Relaxed structures: F-43m GaN(100) on I4/mmm Ba2PbO4(001)

2 cells of GaN(100) on 1 of Ba2PbO4(001), with [001] along [010]; the film is strained by −4.1% and −4.1% in the plane and +4.3% along its normal. The learned potential PET-MAD placed the film on the substrate, for up to three pairs of terminations. DFT then relaxed up to 6 Å on each side of the interface, with the rest of the substrate held and the rest of the film rigid, and the same atoms of each slab alone.

The interface (6 Ba, 18 Ga, 18 N, 12 O and 3 Pb atoms), relaxed in r2SCAN+rVV10:
57
Lattice="4.3103 0 0 0 4.3103 0 0 0 53.76" pbc="T T F"
O 4.304 0.004 7.138
Ba 2.155 2.153 7.356
Pb 4.308 0.002 9.265
O 4.3 2.157 9.255
O 2.152 4.306 9.257
Ba 2.148 2.151 11.188
O 4.309 0.007 11.422
O 2.155 2.155 13.721
Ba 0 0 13.965
O 2.155 0 15.882
O 0 2.155 15.882
Pb 2.155 2.155 15.882
Ba 0 0 17.799
O 2.155 2.155 18.043
O 4.299 4.291 20.328
Ba 2.15 2.146 20.618
Pb 4.307 4.301 22.481
O 4.301 2.138 22.584
O 2.145 4.294 22.584
Ba 2.232 2.225 24.685
O 4.196 4.187 24.679
Ga 0.138 0.13 26.462
N 3.425 1.412 27.229
N 1.421 3.417 27.229
Ga 2.403 0.262 28.414
Ga 0.27 2.394 28.414
N 1.337 1.328 29.603
N 3.497 3.488 29.587
Ga 0.258 0.249 30.761
Ga 2.42 2.411 30.756
N 3.493 1.33 31.931
N 1.339 3.484 31.931
Ga 2.416 0.252 33.097
Ga 0.26 2.407 33.097
N 1.338 1.33 34.269
N 3.493 3.485 34.269
Ga 0.26 0.252 35.442
Ga 2.416 2.407 35.442
N 3.493 1.33 36.614
N 1.338 3.485 36.614
Ga 2.416 0.252 37.786
Ga 0.26 2.407 37.786
N 1.338 1.33 38.959
N 3.493 3.485 38.959
Ga 0.26 0.252 40.131
Ga 2.416 2.407 40.131
N 3.493 1.33 41.303
N 1.338 3.485 41.303
Ga 2.416 0.253 42.47
Ga 0.26 2.408 42.47
N 1.336 1.331 43.636
N 3.493 3.484 43.637
Ga 0.26 0.253 44.811
Ga 2.414 2.406 44.811
N 3.577 1.414 45.998
N 1.251 3.399 45.998
Ga 2.417 0.248 46.627

The strained slab of F-43m GaN(100) alone (18 Ga and 18 N atoms), relaxed in r2SCAN+rVV10:
36
Lattice="4.3103 0 0 0 4.3103 0 0 0 33.6" pbc="T T F"
Ga 0.248 0.241 6.782
N 3.392 1.407 7.413
N 1.414 3.385 7.413
Ga 2.403 0.241 8.597
Ga 0.248 2.396 8.597
N 1.327 1.321 9.777
N 3.478 3.471 9.777
Ga 0.247 0.241 10.943
Ga 2.402 2.397 10.945
N 3.479 1.318 12.113
N 1.323 3.474 12.113
Ga 2.4 0.242 13.28
Ga 0.245 2.397 13.28
N 1.323 1.319 14.453
N 3.478 3.475 14.453
Ga 0.245 0.242 15.625
Ga 2.4 2.397 15.625
N 3.478 1.319 16.797
N 1.323 3.475 16.797
Ga 2.4 0.242 17.97
Ga 0.245 2.397 17.97
N 1.323 1.319 19.142
N 3.478 3.475 19.142
Ga 0.245 0.242 20.314
Ga 2.4 2.397 20.314
N 3.478 1.319 21.486
N 1.323 3.475 21.486
Ga 2.401 0.242 22.653
Ga 0.245 2.398 22.654
N 1.321 1.321 23.82
N 3.478 3.473 23.821
Ga 0.244 0.242 24.994
Ga 2.399 2.396 24.994
N 3.562 1.403 26.182
N 1.236 3.388 26.182
Ga 2.401 0.238 26.81
